Relaxed structures from a DFT study of Si2Cl6 adsorbed on Co/Si-terminated CoSi(100)

They can include metastable forms and reference structures, such as a clean host or a free molecule. Learned potentials proposed many of the starting structures, and made any amorphous part.

A slab (Cl6Co48Si50), relaxed in rev-vdW-DF2 with the first 48 atoms held:
104
Lattice="12.4992 0 0 -3.1248 9.3744 0 0 0 25" pbc="T T F"
Co 0 2.219 6
Co 6.25 2.219 6
Co 3.125 5.344 6
Co 9.374 5.344 6
Co 0 8.469 6
Co 6.25 8.469 6
Si 0.983 0 6.055
Si 7.232 0 6.055
Si 4.107 3.125 6.055
Si 10.357 3.125 6.055
Si 0.983 6.25 6.055
Si 7.232 6.25 6.055
Si 4.687 0.58 6.874
Si 10.937 0.58 6.874
Co 2.468 1.562 6.929
Co 8.718 1.562 6.929
Si 1.562 3.704 6.874
Si 7.812 3.704 6.874
Co -0.657 4.687 6.929
Co 5.593 4.687 6.929
Si -1.562 6.829 6.874
Si 4.687 6.829 6.874
Co 2.468 7.812 6.929
Co 8.718 7.812 6.929
Co 4.687 2.468 8.21
Co 10.937 2.468 8.21
Co 1.562 5.593 8.21
Co 7.812 5.593 8.21
Co -1.562 8.718 8.21
Co 4.687 8.718 8.21
Si 0.58 1.562 8.264
Si 6.829 1.562 8.264
Si 3.704 4.687 8.264
Si 9.954 4.687 8.264
Si 0.58 7.812 8.264
Si 6.829 7.812 8.264
Co 5.344 0 9.139
Co 11.594 0 9.139
Si 3.125 0.983 9.084
Si 9.374 0.983 9.084
Co 2.219 3.125 9.139
Co 8.469 3.125 9.139
Si 0 4.107 9.084
Si 6.25 4.107 9.084
Co -0.906 6.25 9.139
Co 5.344 6.25 9.139
Si 3.125 7.232 9.084
Si 9.374 7.232 9.084
Co 0.01 2.222 10.429
Co 6.261 2.222 10.433
Co 3.14 5.338 10.424
Co 9.407 5.34 10.42
Co 0.024 8.452 10.419
Co 6.26 8.471 10.42
Si 0.99 0 10.471
Si 7.23 0.002 10.487
Si 4.108 3.127 10.504
Si 10.364 3.126 10.494
Si 0.993 6.24 10.496
Si 7.238 6.249 10.467
Si 4.691 0.559 11.307
Si 10.938 0.576 11.32
Co 2.481 1.526 11.3
Co 8.73 1.543 11.314
Si 1.58 3.693 11.305
Si 7.827 3.685 11.3
Co 5.598 4.684 11.341
Si -1.528 6.815 11.303
Si 4.697 6.814 11.323
Co 2.49 7.778 11.313
Co 8.711 7.832 11.3
Co -0.638 4.68 11.35
Co 10.959 2.445 12.618
Co 4.72 2.472 12.619
Co 1.621 5.602 12.628
Co 7.865 5.602 12.556
Co -1.538 8.717 12.568
Co 4.732 8.749 12.6
Si 0.577 1.51 12.801
Si 9.978 4.633 12.816
Si 0.583 7.767 12.835
Si 6.85 7.807 12.754
Si 6.847 1.536 12.853
Si 3.748 4.662 12.908
Co 2.196 3.044 13.401
Co 8.451 3.074 13.442
Si 9.427 7.135 13.36
Co 2.199 9.3 13.418
Si 3.205 0.911 13.461
Si 9.42 0.946 13.499
Si 0.096 4.033 13.477
Si 6.345 4.048 13.459
Co -0.949 6.161 13.527
Co 5.405 6.18 13.499
Si 3.229 7.193 13.462
Co 8.446 9.223 13.705
Cl 6.066 6.672 15.624
Cl 0.241 0.475 15.654
Si 7.877 8.194 15.652
Cl -1.046 6.589 15.874
Cl 8.873 4.619 16.506
Si 9.429 6.608 16.655
Cl 6.944 9.177 17.249
Cl 9.744 7.036 18.635

A slab (Cl6Co48Si50), relaxed in rev-vdW-DF2 with the first 48 atoms held:
104
Lattice="12.4992 0 0 -3.1248 9.3744 0 0 0 25" pbc="T T F"
Co 0 2.219 6
Co 6.25 2.219 6
Co 3.125 5.344 6
Co 9.374 5.344 6
Co 0 8.469 6
Co 6.25 8.469 6
Si 0.983 0 6.055
Si 7.232 0 6.055
Si 4.107 3.125 6.055
Si 10.357 3.125 6.055
Si 0.983 6.25 6.055
Si 7.232 6.25 6.055
Si 4.687 0.58 6.874
Si 10.937 0.58 6.874
Co 2.468 1.562 6.929
Co 8.718 1.562 6.929
Si 1.562 3.704 6.874
Si 7.812 3.704 6.874
Co -0.657 4.687 6.929
Co 5.593 4.687 6.929
Si -1.562 6.829 6.874
Si 4.687 6.829 6.874
Co 2.468 7.812 6.929
Co 8.718 7.812 6.929
Co 4.687 2.468 8.21
Co 10.937 2.468 8.21
Co 1.562 5.593 8.21
Co 7.812 5.593 8.21
Co -1.562 8.718 8.21
Co 4.687 8.718 8.21
Si 0.58 1.562 8.264
Si 6.829 1.562 8.264
Si 3.704 4.687 8.264
Si 9.954 4.687 8.264
Si 0.58 7.812 8.264
Si 6.829 7.812 8.264
Co 5.344 0 9.139
Co 11.594 0 9.139
Si 3.125 0.983 9.084
Si 9.374 0.983 9.084
Co 2.219 3.125 9.139
Co 8.469 3.125 9.139
Si 0 4.107 9.084
Si 6.25 4.107 9.084
Co -0.906 6.25 9.139
Co 5.344 6.25 9.139
Si 3.125 7.232 9.084
Si 9.374 7.232 9.084
Co 0.024 2.202 10.419
Co 6.26 2.222 10.42
Co 3.137 5.347 10.434
Co 9.384 5.347 10.429
Co 0.015 8.462 10.424
Co 6.282 8.465 10.42
Si 7.238 -0.001 10.467
Si 4.106 3.127 10.487
Si 10.364 3.125 10.471
Si 0.984 6.252 10.504
Si 7.239 6.251 10.493
Si -2.132 9.365 10.496
Si 4.697 0.565 11.322
Si 10.971 0.565 11.304
Co 2.491 1.528 11.313
Co 8.711 1.582 11.3
Si 1.566 3.683 11.307
Si 7.813 3.7 11.32
Co -0.643 4.651 11.3
Co 5.606 4.668 11.314
Si -1.545 6.817 11.305
Si 4.701 6.81 11.3
Co 2.473 7.809 11.342
Co 8.737 7.804 11.35
Co 4.732 2.5 12.6
Co 10.961 2.468 12.568
Co 1.595 5.597 12.619
Co 7.833 5.571 12.618
Co -1.504 8.727 12.628
Co 4.74 8.728 12.556
Si 0.582 1.516 12.835
Si 6.85 1.558 12.754
Si 9.951 4.635 12.801
Si 6.853 7.757 12.813
Si 3.722 4.661 12.852
Si 0.623 7.787 12.908
Si 9.428 0.886 13.361
Co 2.199 3.05 13.418
Co -0.929 6.169 13.4
Co 5.326 6.199 13.441
Si 3.229 0.943 13.461
Si 0.08 4.036 13.46
Si 6.296 4.071 13.5
Si 3.22 7.174 13.46
Si 9.471 7.157 13.477
Co 2.28 9.305 13.498
Co 8.426 9.285 13.528
Co 8.447 2.973 13.706
Cl 6.067 0.428 15.622
Si 7.877 1.946 15.655
Cl 9.614 3.601 15.656
Cl 11.446 0.34 15.877
Cl 5.74 7.752 16.502
Si 9.426 0.364 16.661
Cl 6.939 2.935 17.246
Cl 9.743 0.793 18.641

A slab (Cl6Co48Si50), relaxed in rev-vdW-DF2 with the first 48 atoms held:
104
Lattice="12.4992 0 0 -3.1248 9.3744 0 0 0 25" pbc="T T F"
Co 0 2.219 6
Co 6.25 2.219 6
Co 3.125 5.344 6
Co 9.374 5.344 6
Co 0 8.469 6
Co 6.25 8.469 6
Si 0.983 0 6.055
Si 7.232 0 6.055
Si 4.107 3.125 6.055
Si 10.357 3.125 6.055
Si 0.983 6.25 6.055
Si 7.232 6.25 6.055
Si 4.687 0.58 6.874
Si 10.937 0.58 6.874
Co 2.468 1.562 6.929
Co 8.718 1.562 6.929
Si 1.562 3.704 6.874
Si 7.812 3.704 6.874
Co -0.657 4.687 6.929
Co 5.593 4.687 6.929
Si -1.562 6.829 6.874
Si 4.687 6.829 6.874
Co 2.468 7.812 6.929
Co 8.718 7.812 6.929
Co 4.687 2.468 8.21
Co 10.937 2.468 8.21
Co 1.562 5.593 8.21
Co 7.812 5.593 8.21
Co -1.562 8.718 8.21
Co 4.687 8.718 8.21
Si 0.58 1.562 8.264
Si 6.829 1.562 8.264
Si 3.704 4.687 8.264
Si 9.954 4.687 8.264
Si 0.58 7.812 8.264
Si 6.829 7.812 8.264
Co 5.344 0 9.139
Co 11.594 0 9.139
Si 3.125 0.983 9.084
Si 9.374 0.983 9.084
Co 2.219 3.125 9.139
Co 8.469 3.125 9.139
Si 0 4.107 9.084
Si 6.25 4.107 9.084
Co -0.906 6.25 9.139
Co 5.344 6.25 9.139
Si 3.125 7.232 9.084
Si 9.374 7.232 9.084
Co 0.015 2.208 10.426
Co 6.263 2.23 10.428
Co 3.135 5.338 10.427
Co 9.396 5.338 10.422
Co 0.017 8.464 10.425
Co 6.275 8.48 10.414
Si 7.234 0.014 10.461
Si 4.11 3.132 10.503
Si 10.356 3.109 10.494
Si 0.982 6.238 10.495
Si 7.243 6.246 10.475
Si -2.133 9.372 10.486
Si 4.694 0.574 11.312
Si 10.966 0.557 11.326
Co 2.492 1.534 11.309
Si 1.572 3.686 11.306
Si 7.829 3.692 11.33
Co -0.64 4.64 11.309
Co 5.593 4.698 11.341
Si -1.538 6.803 11.301
Si 4.691 6.811 11.305
Co 2.461 7.793 11.302
Co 8.746 7.794 11.315
Co 8.73 1.547 11.352
Co 4.703 8.71 12.519
Co 10.959 2.445 12.609
Co 4.74 2.502 12.628
Co 1.607 5.599 12.621
Co 7.857 5.615 12.584
Co -1.503 8.722 12.598
Si 6.85 7.795 12.745
Si 0.595 1.517 12.832
Si 6.843 1.538 12.781
Si 9.964 4.622 12.83
Si 3.74 4.674 12.886
Si 0.607 7.781 12.857
Co 2.203 3.06 13.413
Co -0.915 6.163 13.408
Si 9.485 7.136 13.443
Si 3.193 7.196 13.426
Co 2.219 9.32 13.438
Si 9.435 0.845 13.543
Si 3.219 0.941 13.467
Co 8.436 3.031 13.524
Si 0.078 4.024 13.464
Si 6.33 4.112 13.476
Co 5.346 6.232 13.525
Co 8.5 9.249 13.492
Si 8.674 0.086 15.671
Cl 8.567 2.822 15.749
Cl 5.778 7.179 15.672
Cl 12.08 0.159 15.871
Cl 6.688 0.127 16.33
Si 10.434 0.224 17.255
Cl 10.694 1.946 18.325
Cl 7.611 8.028 18.54

A slab (Cl6Co48Si50), relaxed in rev-vdW-DF2 with the first 48 atoms held:
104
Lattice="12.4992 0 0 -3.1248 9.3744 0 0 0 25" pbc="T T F"
Co 0 2.219 6
Co 6.25 2.219 6
Co 3.125 5.344 6
Co 9.374 5.344 6
Co 0 8.469 6
Co 6.25 8.469 6
Si 0.983 0 6.055
Si 7.232 0 6.055
Si 4.107 3.125 6.055
Si 10.357 3.125 6.055
Si 0.983 6.25 6.055
Si 7.232 6.25 6.055
Si 4.687 0.58 6.874
Si 10.937 0.58 6.874
Co 2.468 1.562 6.929
Co 8.718 1.562 6.929
Si 1.562 3.704 6.874
Si 7.812 3.704 6.874
Co -0.657 4.687 6.929
Co 5.593 4.687 6.929
Si -1.562 6.829 6.874
Si 4.687 6.829 6.874
Co 2.468 7.812 6.929
Co 8.718 7.812 6.929
Co 4.687 2.468 8.21
Co 10.937 2.468 8.21
Co 1.562 5.593 8.21
Co 7.812 5.593 8.21
Co -1.562 8.718 8.21
Co 4.687 8.718 8.21
Si 0.58 1.562 8.264
Si 6.829 1.562 8.264
Si 3.704 4.687 8.264
Si 9.954 4.687 8.264
Si 0.58 7.812 8.264
Si 6.829 7.812 8.264
Co 5.344 0 9.139
Co 11.594 0 9.139
Si 3.125 0.983 9.084
Si 9.374 0.983 9.084
Co 2.219 3.125 9.139
Co 8.469 3.125 9.139
Si 0 4.107 9.084
Si 6.25 4.107 9.084
Co -0.906 6.25 9.139
Co 5.344 6.25 9.139
Si 3.125 7.232 9.084
Si 9.374 7.232 9.084
Co 0.016 2.221 10.422
Co 6.276 2.228 10.426
Co 3.146 5.337 10.431
Co 0.021 8.456 10.41
Co 6.259 8.466 10.436
Si 0.988 0.009 10.456
Si 7.236 0.006 10.489
Si 4.115 3.134 10.477
Si 10.362 3.122 10.491
Co 9.363 5.333 10.457
Si 0.997 6.243 10.479
Si 7.217 6.227 10.512
Si 4.692 0.55 11.289
Si 10.957 0.573 11.316
Co 2.476 1.539 11.287
Co 8.732 1.558 11.338
Si 1.576 3.694 11.301
Si 7.828 3.691 11.34
Co -0.635 4.679 11.322
Si -1.523 6.816 11.278
Si 4.695 6.819 11.322
Co 2.488 7.783 11.3
Co 8.704 7.796 11.307
Co 5.629 4.659 11.378
Co 4.696 2.44 12.546
Co -1.509 8.736 12.539
Co 10.996 2.465 12.61
Co 1.597 5.617 12.608
Co 4.714 8.765 12.613
Si 0.612 1.521 12.824
Si 6.844 1.545 12.839
Si 10.013 4.606 12.78
Si 3.708 4.68 12.82
Co 7.807 5.548 12.801
Si 0.596 7.782 12.815
Si 6.818 7.835 12.787
Si 9.481 7.175 13.305
Si 3.192 0.92 13.447
Co 2.204 3.064 13.405
Co 5.31 6.23 13.446
Co 2.191 9.313 13.409
Si 9.468 0.94 13.474
Co 8.478 3.049 13.517
Si 0.098 4.051 13.473
Co -0.941 6.18 13.49
Si 3.201 7.209 13.463
Co 8.487 9.267 13.5
Si 6.21 3.912 13.579
Si 7.986 5.768 14.979
Cl 5.472 3.441 15.565
Cl 8.732 3.904 15.841
Cl -0.921 6.733 15.869
Cl 9.084 9.24 15.885
Cl 6.306 6.561 16.027
Si 9.522 7.177 16.205
Cl 9.338 6.952 18.243

A slab (Cl6Co48Si50), relaxed in rev-vdW-DF2 with the first 48 atoms held:
104
Lattice="12.4992 0 0 -3.1248 9.3744 0 0 0 25" pbc="T T F"
Co 0 2.219 6
Co 6.25 2.219 6
Co 3.125 5.344 6
Co 9.374 5.344 6
Co 0 8.469 6
Co 6.25 8.469 6
Si 0.983 0 6.055
Si 7.232 0 6.055
Si 4.107 3.125 6.055
Si 10.357 3.125 6.055
Si 0.983 6.25 6.055
Si 7.232 6.25 6.055
Si 4.687 0.58 6.874
Si 10.937 0.58 6.874
Co 2.468 1.562 6.929
Co 8.718 1.562 6.929
Si 1.562 3.704 6.874
Si 7.812 3.704 6.874
Co -0.657 4.687 6.929
Co 5.593 4.687 6.929
Si -1.562 6.829 6.874
Si 4.687 6.829 6.874
Co 2.468 7.812 6.929
Co 8.718 7.812 6.929
Co 4.687 2.468 8.21
Co 10.937 2.468 8.21
Co 1.562 5.593 8.21
Co 7.812 5.593 8.21
Co -1.562 8.718 8.21
Co 4.687 8.718 8.21
Si 0.58 1.562 8.264
Si 6.829 1.562 8.264
Si 3.704 4.687 8.264
Si 9.954 4.687 8.264
Si 0.58 7.812 8.264
Si 6.829 7.812 8.264
Co 5.344 0 9.139
Co 11.594 0 9.139
Si 3.125 0.983 9.084
Si 9.374 0.983 9.084
Co 2.219 3.125 9.139
Co 8.469 3.125 9.139
Si 0 4.107 9.084
Si 6.25 4.107 9.084
Co -0.906 6.25 9.139
Co 5.344 6.25 9.139
Si 3.125 7.232 9.084
Si 9.374 7.232 9.084
Co 0.01 2.222 10.42
Co 6.274 2.202 10.419
Co 3.134 5.347 10.429
Co 9.386 5.347 10.433
Co 0.033 8.465 10.42
Co 6.264 8.462 10.424
Si 0.989 -0.001 10.467
Si 4.115 3.125 10.471
Si 10.355 3.127 10.487
Si 0.99 6.251 10.494
Si 7.233 6.251 10.504
Si 4.118 9.365 10.496
Si 4.722 0.566 11.303
Si 10.947 0.565 11.322
Co 8.74 1.529 11.313
Co 2.461 1.582 11.3
Si 1.564 3.7 11.32
Si 7.816 3.684 11.307
Co -0.644 4.668 11.315
Co 5.606 4.651 11.3
Si -1.548 6.81 11.3
Si 4.704 6.818 11.305
Co 2.487 7.805 11.35
Co 8.723 7.809 11.341
Co 4.712 2.468 12.568
Co 10.982 2.5 12.6
Co 1.584 5.57 12.618
Co 7.845 5.597 12.619
Co -1.51 8.727 12.556
Co 4.745 8.727 12.628
Si 6.832 1.517 12.835
Si 0.6 1.557 12.754
Si 3.701 4.635 12.801
Si 0.603 7.757 12.815
Si 9.972 4.661 12.852
Si 6.872 7.787 12.907
Si 3.178 0.885 13.36
Co 8.449 3.051 13.418
Co -0.923 6.199 13.441
Co 5.321 6.169 13.401
Si 9.479 0.944 13.461
Si 6.329 4.036 13.461
Si 0.046 4.07 13.499
Si 3.221 7.158 13.476
Si 9.47 7.173 13.459
Co 2.176 9.285 13.527
Co 8.53 9.305 13.499
Co 2.197 2.972 13.705
Cl 12.311 0.427 15.624
Si 1.623 1.947 15.653
Cl 3.365 3.597 15.657
Cl 5.194 0.339 15.876
Cl -0.512 7.747 16.503
Si 3.172 0.36 16.655
Cl 0.686 2.938 17.244
Cl 3.485 0.79 18.635
